Relaxed structures: Fm-3m MgO(100) on P-4m2 InGaSb2(100) [zincblende (110)]

10 cells of MgO(100) on 3 of InGaSb2(100), with [01-3] along [001]; the film is strained by +0.8% and −3.5% in the plane and +1.0% along its normal. The learned potential PET-MAD placed the film on the substrate, for up to three pairs of terminations. DFT then relaxed up to 6 Å on each side of the interface, with the rest of the substrate held and the rest of the film rigid, and the same atoms of each slab alone.

The interface (15 Ga, 15 In, 90 Mg, 90 O and 30 Sb atoms), relaxed in r2SCAN+rVV10:
240
Lattice="0 6.3882 0 -13.3339 0 0 0 0 53.76" pbc="T T F"
Sb -8.892 1.559 6.616
Sb -4.447 1.559 6.616
Sb -0.003 1.559 6.616
Ga -11.115 2.757 7.476
Ga -6.67 2.757 7.476
Ga -2.225 2.757 7.476
In -13.331 0.079 9.049
In -8.887 0.079 9.049
In -4.442 0.079 9.049
Sb -11.112 4.736 9.209
Sb -6.668 4.736 9.209
Sb -2.223 4.736 9.209
Sb -8.889 1.708 11.377
Sb -4.445 1.708 11.377
Sb 0 1.708 11.377
Ga -11.112 3.194 11.377
Ga -6.667 3.194 11.377
Ga -2.222 3.194 11.377
In -8.889 0 13.599
In -4.445 0 13.599
In 0 0 13.599
Sb -11.112 4.681 13.599
Sb -6.667 4.681 13.599
Sb -2.222 4.681 13.599
Sb -8.889 1.708 15.821
Sb -4.445 1.708 15.821
Sb 0 1.708 15.821
Ga -11.112 3.194 15.821
Ga -6.667 3.194 15.821
Ga -2.222 3.194 15.821
In -8.889 0 18.044
In -4.445 0 18.044
In 0 0 18.044
Sb -11.112 4.681 18.044
Sb -6.667 4.681 18.044
Sb -2.222 4.681 18.044
Sb -8.889 1.708 20.266
Sb -4.445 1.708 20.266
Sb 0 1.708 20.266
Ga -11.112 3.194 20.266
Ga -6.667 3.194 20.266
Ga -2.222 3.194 20.266
In -13.322 0.02 22.508
In -8.89 0.013 22.507
In -4.45 0.009 22.499
Sb -11.107 4.679 22.477
Sb -6.674 4.683 22.473
Sb -2.214 4.698 22.464
Sb -13.323 1.754 24.746
Sb -4.444 1.798 24.695
Ga -11.091 3.25 24.73
Ga -6.694 3.269 24.735
Ga -2.201 3.269 24.711
Sb -8.886 1.723 24.761
In -4.431 6.032 26.424
In -0.001 5.95 26.462
In -8.874 6.013 26.613
Sb -11.113 4.426 27.11
Sb -2.25 4.444 27.095
Sb -6.61 4.459 27.111
O -8.637 0.574 30.154
O -1.968 0.582 30.22
O -11.3 1.852 30.23
O -4.634 1.853 30.207
Mg -2.632 2.502 30.236
O -0.632 3.134 30.241
Mg -11.97 3.769 30.225
Mg -5.306 3.771 30.243
O -12.641 5.698 30.21
O -5.966 5.696 30.238
Mg -13.304 1.226 30.271
Mg -6.632 1.221 30.251
Mg -9.306 2.498 30.253
O -7.31 3.125 30.262
O -9.958 4.417 30.254
O -3.314 4.416 30.26
Mg -7.965 5.042 30.262
Mg -1.303 5.049 30.252
Mg -10.642 6.328 30.254
Mg -3.963 6.33 30.283
Mg -8.636 0.579 32.365
Mg -1.967 0.582 32.361
O -13.301 1.217 32.368
O -6.639 1.214 32.363
Mg -11.303 1.86 32.357
Mg -4.635 1.861 32.36
O -9.302 2.488 32.365
O -2.636 2.494 32.365
Mg -7.303 3.134 32.361
Mg -0.634 3.137 32.357
O -11.968 3.776 32.362
O -5.304 3.771 32.369
Mg -9.97 4.41 32.359
Mg -3.303 4.41 32.363
O -7.969 5.057 32.367
O -1.3 5.055 32.367
Mg -12.635 5.688 32.358
Mg -5.968 5.688 32.364
O -10.632 6.331 32.361
O -3.969 6.333 32.373
O -8.635 0.579 34.484
O -1.967 0.58 34.485
Mg -13.301 1.219 34.481
Mg -6.635 1.218 34.482
O -11.302 1.858 34.483
O -4.636 1.857 34.484
Mg -9.303 2.495 34.482
Mg -2.634 2.496 34.481
O -7.303 3.135 34.483
O -0.634 3.135 34.483
Mg -11.969 3.774 34.48
Mg -5.302 3.773 34.482
O -9.968 4.412 34.482
O -3.301 4.413 34.484
Mg -7.969 5.051 34.483
Mg -1.301 5.052 34.481
O -12.633 5.691 34.483
O -5.969 5.69 34.485
Mg -10.636 6.329 34.481
Mg -3.967 6.33 34.483
Mg -8.635 0.58 36.601
Mg -1.968 0.58 36.601
O -13.302 1.218 36.601
O -6.635 1.218 36.601
Mg -11.301 1.857 36.601
Mg -4.634 1.857 36.601
O -9.301 2.496 36.601
O -2.634 2.496 36.601
Mg -7.301 3.135 36.601
Mg -0.634 3.135 36.601
O -11.968 3.774 36.601
O -5.301 3.774 36.601
Mg -9.968 4.413 36.601
Mg -3.301 4.413 36.601
O -7.968 5.051 36.601
O -1.301 5.051 36.601
Mg -12.635 5.69 36.601
Mg -5.968 5.69 36.601
O -10.635 6.329 36.601
O -3.968 6.329 36.601
O -8.635 0.58 38.715
O -1.968 0.58 38.715
Mg -13.302 1.218 38.715
Mg -6.635 1.218 38.715
O -11.301 1.857 38.715
O -4.634 1.857 38.715
Mg -9.301 2.496 38.715
Mg -2.634 2.496 38.715
O -7.301 3.135 38.715
O -0.634 3.135 38.715
Mg -11.968 3.774 38.715
Mg -5.301 3.774 38.715
O -9.968 4.413 38.715
O -3.301 4.413 38.715
Mg -7.968 5.051 38.715
Mg -1.301 5.051 38.715
O -12.635 5.69 38.715
O -5.968 5.69 38.715
Mg -10.635 6.329 38.715
Mg -3.968 6.329 38.715
Mg -8.635 0.58 40.828
Mg -1.968 0.58 40.828
O -13.302 1.218 40.828
O -6.635 1.218 40.828
Mg -11.301 1.857 40.828
Mg -4.634 1.857 40.828
O -9.301 2.496 40.828
O -2.634 2.496 40.828
Mg -7.301 3.135 40.828
Mg -0.634 3.135 40.828
O -11.968 3.774 40.828
O -5.301 3.774 40.828
Mg -9.968 4.413 40.828
Mg -3.301 4.413 40.828
O -7.968 5.051 40.828
O -1.301 5.051 40.828
Mg -12.635 5.69 40.828
Mg -5.968 5.69 40.828
O -10.635 6.329 40.828
O -3.968 6.329 40.828
O -8.636 0.58 42.926
O -1.969 0.58 42.926
Mg -13.303 1.218 42.945
Mg -6.636 1.218 42.945
O -11.303 1.857 42.926
O -4.636 1.857 42.926
Mg -9.302 2.496 42.945
Mg -2.635 2.496 42.945
O -7.302 3.135 42.926
O -0.635 3.135 42.926
Mg -11.969 3.773 42.945
Mg -5.302 3.773 42.945
O -9.969 4.412 42.926
O -3.302 4.412 42.926
Mg -7.969 5.051 42.945
Mg -1.302 5.051 42.945
O -12.636 5.69 42.926
O -5.969 5.69 42.926
Mg -10.636 6.329 42.945
Mg -3.969 6.329 42.945
O -13.303 1.219 45.035
O -6.636 1.219 45.035
O -9.303 2.496 45.035
O -2.636 2.496 45.035
O -11.97 3.774 45.035
O -5.303 3.774 45.035
O -7.97 5.051 45.035
O -1.302 5.051 45.035
O -10.636 6.329 45.035
O -3.969 6.329 45.035
Mg -8.635 0.58 45.054
Mg -1.968 0.58 45.054
Mg -11.302 1.858 45.054
Mg -4.635 1.858 45.054
Mg -7.301 3.135 45.054
Mg -0.634 3.135 45.054
Mg -9.968 4.413 45.054
Mg -3.301 4.413 45.054
Mg -12.635 5.691 45.054
Mg -5.968 5.691 45.054
O -8.635 0.58 47.172
O -1.968 0.58 47.172
Mg -13.302 1.219 47.159
Mg -6.635 1.219 47.159
O -11.302 1.858 47.172
O -4.635 1.858 47.172
Mg -9.301 2.497 47.159
Mg -2.634 2.497 47.159
O -7.302 3.135 47.172
O -0.635 3.135 47.172
Mg -11.968 3.774 47.159
Mg -5.301 3.774 47.159
O -9.968 4.413 47.172
O -3.301 4.413 47.172
Mg -7.968 5.052 47.159
Mg -1.301 5.052 47.159
O -12.635 5.691 47.172
O -5.968 5.691 47.172
Mg -10.635 6.33 47.159
Mg -3.968 6.33 47.159

The strained slab of Fm-3m MgO(100) alone (90 Mg and 90 O atoms), relaxed in r2SCAN+rVV10:
180
Lattice="0 6.3882 0 -13.3339 0 0 0 0 30.24" pbc="T T F"
O -8.628 0.582 6.628
O -1.961 0.582 6.628
O -11.295 1.859 6.628
O -4.628 1.859 6.628
O -7.294 3.137 6.628
O -0.627 3.137 6.628
O -9.961 4.415 6.628
O -3.294 4.415 6.628
O -12.628 5.692 6.628
O -5.961 5.692 6.628
Mg -13.295 1.221 6.668
Mg -6.628 1.221 6.668
Mg -9.294 2.498 6.668
Mg -2.627 2.498 6.668
Mg -11.961 3.776 6.668
Mg -5.294 3.776 6.668
Mg -7.961 5.054 6.668
Mg -1.294 5.054 6.668
Mg -10.628 6.331 6.668
Mg -3.961 6.331 6.668
Mg -8.628 0.582 8.766
Mg -1.961 0.582 8.766
O -13.295 1.22 8.773
O -6.628 1.22 8.773
Mg -11.294 1.859 8.766
Mg -4.628 1.859 8.766
O -9.294 2.498 8.773
O -2.627 2.498 8.773
Mg -7.294 3.137 8.766
Mg -0.627 3.137 8.766
O -11.961 3.776 8.773
O -5.294 3.776 8.773
Mg -9.961 4.415 8.766
Mg -3.294 4.415 8.766
O -7.961 5.053 8.773
O -1.294 5.053 8.773
Mg -12.628 5.692 8.766
Mg -5.961 5.692 8.766
O -10.628 6.331 8.773
O -3.961 6.331 8.773
O -8.628 0.582 10.888
O -1.961 0.582 10.888
Mg -13.295 1.22 10.889
Mg -6.628 1.22 10.889
O -11.294 1.859 10.888
O -4.628 1.859 10.888
Mg -9.294 2.498 10.889
Mg -2.627 2.498 10.889
O -7.294 3.137 10.888
O -0.627 3.137 10.888
Mg -11.961 3.776 10.889
Mg -5.294 3.776 10.889
O -9.961 4.415 10.888
O -3.294 4.415 10.888
Mg -7.961 5.053 10.889
Mg -1.294 5.053 10.889
O -12.628 5.692 10.888
O -5.961 5.692 10.888
Mg -10.628 6.331 10.889
Mg -3.961 6.331 10.889
Mg -8.628 0.582 13.007
Mg -1.961 0.582 13.007
O -13.295 1.22 13.007
O -6.628 1.22 13.007
Mg -11.294 1.859 13.007
Mg -4.628 1.859 13.007
O -9.294 2.498 13.007
O -2.627 2.498 13.007
Mg -7.294 3.137 13.007
Mg -0.627 3.137 13.007
O -11.961 3.776 13.007
O -5.294 3.776 13.007
Mg -9.961 4.415 13.007
Mg -3.294 4.415 13.007
O -7.961 5.053 13.007
O -1.294 5.053 13.007
Mg -12.628 5.692 13.007
Mg -5.961 5.692 13.007
O -10.628 6.331 13.007
O -3.961 6.331 13.007
O -8.628 0.582 15.12
O -1.961 0.582 15.12
Mg -13.295 1.22 15.12
Mg -6.628 1.22 15.12
O -11.294 1.859 15.12
O -4.628 1.859 15.12
Mg -9.294 2.498 15.12
Mg -2.627 2.498 15.12
O -7.294 3.137 15.12
O -0.627 3.137 15.12
Mg -11.961 3.776 15.12
Mg -5.294 3.776 15.12
O -9.961 4.415 15.12
O -3.294 4.415 15.12
Mg -7.961 5.053 15.12
Mg -1.294 5.053 15.12
O -12.628 5.692 15.12
O -5.961 5.692 15.12
Mg -10.628 6.331 15.12
Mg -3.961 6.331 15.12
Mg -8.628 0.582 17.234
Mg -1.961 0.582 17.234
O -13.295 1.22 17.234
O -6.628 1.22 17.234
Mg -11.294 1.859 17.234
Mg -4.628 1.859 17.234
O -9.294 2.498 17.234
O -2.627 2.498 17.234
Mg -7.294 3.137 17.234
Mg -0.627 3.137 17.234
O -11.961 3.776 17.234
O -5.294 3.776 17.234
Mg -9.961 4.415 17.234
Mg -3.294 4.415 17.234
O -7.961 5.053 17.234
O -1.294 5.053 17.234
Mg -12.628 5.692 17.234
Mg -5.961 5.692 17.234
O -10.628 6.331 17.234
O -3.961 6.331 17.234
O -8.629 0.582 19.331
O -1.962 0.582 19.331
Mg -13.296 1.22 19.35
Mg -6.629 1.22 19.35
O -11.296 1.859 19.331
O -4.629 1.859 19.331
Mg -9.295 2.498 19.35
Mg -2.628 2.498 19.35
O -7.295 3.137 19.331
O -0.628 3.137 19.331
Mg -11.962 3.775 19.35
Mg -5.295 3.775 19.35
O -9.962 4.414 19.331
O -3.295 4.414 19.331
Mg -7.962 5.053 19.35
Mg -1.295 5.053 19.35
O -12.629 5.692 19.331
O -5.962 5.692 19.331
Mg -10.629 6.331 19.35
Mg -3.962 6.331 19.35
O -13.296 1.221 21.44
O -6.629 1.221 21.44
O -9.296 2.498 21.44
O -2.629 2.498 21.44
O -11.963 3.776 21.44
O -5.296 3.776 21.44
O -7.963 5.053 21.44
O -1.296 5.053 21.44
O -10.629 6.331 21.44
O -3.962 6.331 21.44
Mg -8.628 0.582 21.459
Mg -1.961 0.582 21.459
Mg -11.295 1.86 21.459
Mg -4.628 1.86 21.459
Mg -7.294 3.137 21.459
Mg -0.627 3.137 21.459
Mg -9.961 4.415 21.459
Mg -3.294 4.415 21.459
Mg -12.628 5.692 21.459
Mg -5.961 5.692 21.459
O -8.628 0.582 23.577
O -1.961 0.582 23.577
Mg -13.295 1.221 23.564
Mg -6.628 1.221 23.564
O -11.295 1.86 23.577
O -4.628 1.86 23.577
Mg -9.294 2.498 23.564
Mg -2.627 2.498 23.564
O -7.295 3.138 23.577
O -0.628 3.138 23.577
Mg -11.961 3.776 23.564
Mg -5.294 3.776 23.564
O -9.961 4.415 23.577
O -3.295 4.415 23.577
Mg -7.961 5.054 23.564
Mg -1.294 5.054 23.564
O -12.628 5.693 23.577
O -5.961 5.693 23.577
Mg -10.628 6.332 23.564
Mg -3.961 6.332 23.564

The interface (15 Ga, 15 In, 90 Mg, 90 O and 30 Sb atoms), relaxed in r2SCAN+rVV10:
240
Lattice="0 6.3882 0 -13.3339 0 0 0 0 53.76" pbc="T T F"
Sb -11.119 4.46 6.565
Sb -6.674 4.46 6.565
Sb -2.229 4.46 6.565
In -8.896 5.939 7.316
In -4.452 5.939 7.316
In -0.007 5.939 7.316
Ga -11.106 3.246 8.948
Ga -6.662 3.246 8.948
Ga -2.217 3.246 8.948
Sb -13.331 1.752 9.008
Sb -8.886 1.752 9.008
Sb -4.441 1.752 9.008
In -8.889 0 11.225
In -4.445 0 11.225
In 0 0 11.225
Sb -11.112 4.681 11.225
Sb -6.667 4.681 11.225
Sb -2.222 4.681 11.225
Sb -8.889 1.708 13.447
Sb -4.445 1.708 13.447
Sb 0 1.708 13.447
Ga -11.112 3.194 13.447
Ga -6.667 3.194 13.447
Ga -2.222 3.194 13.447
In -8.889 0 15.67
In -4.445 0 15.67
In 0 0 15.67
Sb -11.112 4.681 15.67
Sb -6.667 4.681 15.67
Sb -2.222 4.681 15.67
Sb -8.889 1.708 17.892
Sb -4.445 1.708 17.892
Sb 0 1.708 17.892
Ga -11.112 3.194 17.892
Ga -6.667 3.194 17.892
Ga -2.222 3.194 17.892
In -8.889 0 20.114
In -4.445 0 20.114
In 0 0 20.114
Sb -11.112 4.681 20.114
Sb -6.667 4.681 20.114
Sb -2.222 4.681 20.114
Ga -11.112 3.18 22.303
Ga -6.675 3.167 22.298
Ga -2.232 3.177 22.304
Sb -8.898 1.675 22.38
Sb -4.449 1.675 22.38
Sb -0.004 1.692 22.361
Sb -11.124 4.708 24.502
Sb -6.69 4.706 24.486
Sb -2.215 4.703 24.503
In -8.903 0.045 24.705
In -4.455 0.014 24.682
In -0.003 0.054 24.664
Ga -6.682 2.748 26.245
Ga -11.141 2.733 26.252
Ga -2.222 2.73 26.259
Sb -4.462 1.548 27.075
Sb -0.007 1.504 27.114
Sb -8.908 1.566 27.112
O -11.051 0.283 30.28
O -4.376 0.274 30.32
Mg -9.044 0.917 30.281
Mg -2.383 0.918 30.326
O -7.039 1.561 30.285
O -0.385 1.566 30.319
Mg -11.711 2.199 30.324
Mg -5.044 2.193 30.306
O -9.716 2.844 30.283
O -3.038 2.839 30.273
Mg -7.712 3.475 30.319
Mg -1.044 3.481 30.326
O -12.379 4.114 30.266
O -5.711 4.114 30.264
Mg -10.377 4.759 30.315
Mg -3.713 4.754 30.317
O -8.376 5.387 30.281
O -1.712 5.394 30.271
Mg -13.046 6.035 30.299
Mg -6.378 6.031 30.315
Mg -11.044 0.283 32.413
Mg -4.38 0.281 32.421
O -9.046 0.921 32.417
O -2.378 0.921 32.43
Mg -7.046 1.558 32.413
Mg -0.378 1.56 32.424
O -11.711 2.201 32.425
O -5.044 2.201 32.423
Mg -9.71 2.836 32.414
Mg -3.046 2.837 32.421
O -7.711 3.476 32.422
O -1.045 3.481 32.427
Mg -12.378 4.118 32.417
Mg -5.712 4.114 32.417
O -3.71 4.75 32.426
O -10.38 4.754 32.421
Mg -8.379 5.395 32.413
Mg -1.711 5.395 32.419
O -13.045 6.03 32.422
O -6.38 6.028 32.425
O -11.045 0.283 34.539
O -4.379 0.282 34.541
Mg -9.045 0.921 34.537
Mg -2.379 0.921 34.541
O -7.045 1.56 34.539
O -0.377 1.56 34.541
Mg -11.71 2.199 34.539
Mg -5.046 2.199 34.539
O -9.711 2.838 34.539
O -3.045 2.837 34.542
Mg -7.712 3.476 34.538
Mg -1.044 3.477 34.541
O -12.378 4.115 34.541
O -5.712 4.115 34.541
Mg -10.378 4.754 34.538
Mg -3.712 4.753 34.54
O -8.379 5.393 34.539
O -1.711 5.393 34.542
Mg -13.044 6.032 34.539
Mg -6.38 6.031 34.539
Mg -11.045 0.282 36.658
Mg -4.378 0.282 36.658
O -9.045 0.921 36.658
O -2.378 0.921 36.658
Mg -7.045 1.56 36.658
Mg -0.378 1.56 36.658
O -11.712 2.199 36.658
O -5.045 2.199 36.658
Mg -9.712 2.838 36.658
Mg -3.045 2.838 36.658
O -7.712 3.476 36.658
O -1.045 3.476 36.658
Mg -12.379 4.115 36.658
Mg -5.712 4.115 36.658
O -10.379 4.754 36.658
O -3.712 4.754 36.658
Mg -8.378 5.393 36.658
Mg -1.711 5.393 36.658
O -13.045 6.032 36.658
O -6.378 6.032 36.658
O -11.045 0.282 38.772
O -4.378 0.282 38.772
Mg -9.045 0.921 38.772
Mg -2.378 0.921 38.772
O -7.045 1.56 38.772
O -0.378 1.56 38.772
Mg -11.712 2.199 38.772
Mg -5.045 2.199 38.772
O -9.712 2.838 38.772
O -3.045 2.838 38.772
Mg -7.712 3.476 38.772
Mg -1.045 3.476 38.772
O -12.379 4.115 38.772
O -5.712 4.115 38.772
Mg -10.379 4.754 38.772
Mg -3.712 4.754 38.772
O -8.378 5.393 38.772
O -1.711 5.393 38.772
Mg -13.045 6.032 38.772
Mg -6.378 6.032 38.772
Mg -11.045 0.282 40.886
Mg -4.378 0.282 40.886
O -9.045 0.921 40.886
O -2.378 0.921 40.886
Mg -7.045 1.56 40.886
Mg -0.378 1.56 40.886
O -11.712 2.199 40.886
O -5.045 2.199 40.886
Mg -9.712 2.838 40.886
Mg -3.045 2.838 40.886
O -7.712 3.476 40.886
O -1.045 3.476 40.886
Mg -12.379 4.115 40.886
Mg -5.712 4.115 40.886
O -10.379 4.754 40.886
O -3.712 4.754 40.886
Mg -8.378 5.393 40.886
Mg -1.711 5.393 40.886
O -13.045 6.032 40.886
O -6.378 6.032 40.886
O -11.046 0.282 42.983
O -4.379 0.282 42.983
Mg -9.046 0.921 43.002
Mg -2.379 0.921 43.002
O -7.046 1.56 42.983
O -0.379 1.56 42.983
Mg -11.713 2.198 43.002
Mg -5.046 2.198 43.002
O -9.713 2.837 42.983
O -3.046 2.837 42.983
Mg -7.713 3.476 43.002
Mg -1.046 3.476 43.002
O -12.38 4.115 42.983
O -5.713 4.115 42.983
Mg -10.38 4.754 43.002
Mg -3.712 4.754 43.002
O -8.38 5.393 42.983
O -1.713 5.393 42.983
Mg -13.046 6.031 43.002
Mg -6.379 6.031 43.002
Mg -11.045 0.283 45.111
Mg -4.378 0.283 45.111
O -9.047 0.921 45.092
O -2.38 0.921 45.092
Mg -7.045 1.56 45.111
Mg -0.378 1.56 45.111
O -11.713 2.199 45.092
O -5.047 2.199 45.092
Mg -9.712 2.838 45.111
Mg -3.045 2.838 45.111
O -7.713 3.477 45.092
O -1.046 3.477 45.092
Mg -12.379 4.116 45.111
Mg -5.712 4.116 45.111
O -10.38 4.754 45.092
O -3.713 4.754 45.092
Mg -8.379 5.393 45.111
Mg -1.712 5.393 45.111
O -13.047 6.032 45.092
O -6.38 6.032 45.092
O -11.046 0.283 47.228
O -4.379 0.283 47.228
Mg -9.045 0.922 47.216
Mg -2.378 0.922 47.216
O -7.045 1.56 47.228
O -0.379 1.56 47.228
Mg -11.712 2.199 47.216
Mg -5.045 2.199 47.216
O -9.712 2.838 47.228
O -3.045 2.838 47.228
Mg -7.712 3.477 47.216
Mg -1.045 3.477 47.216
O -12.379 4.116 47.228
O -5.712 4.116 47.228
Mg -10.379 4.754 47.216
Mg -3.712 4.754 47.216
O -8.379 5.394 47.228
O -1.712 5.394 47.228
Mg -13.046 6.032 47.216
Mg -6.378 6.032 47.216
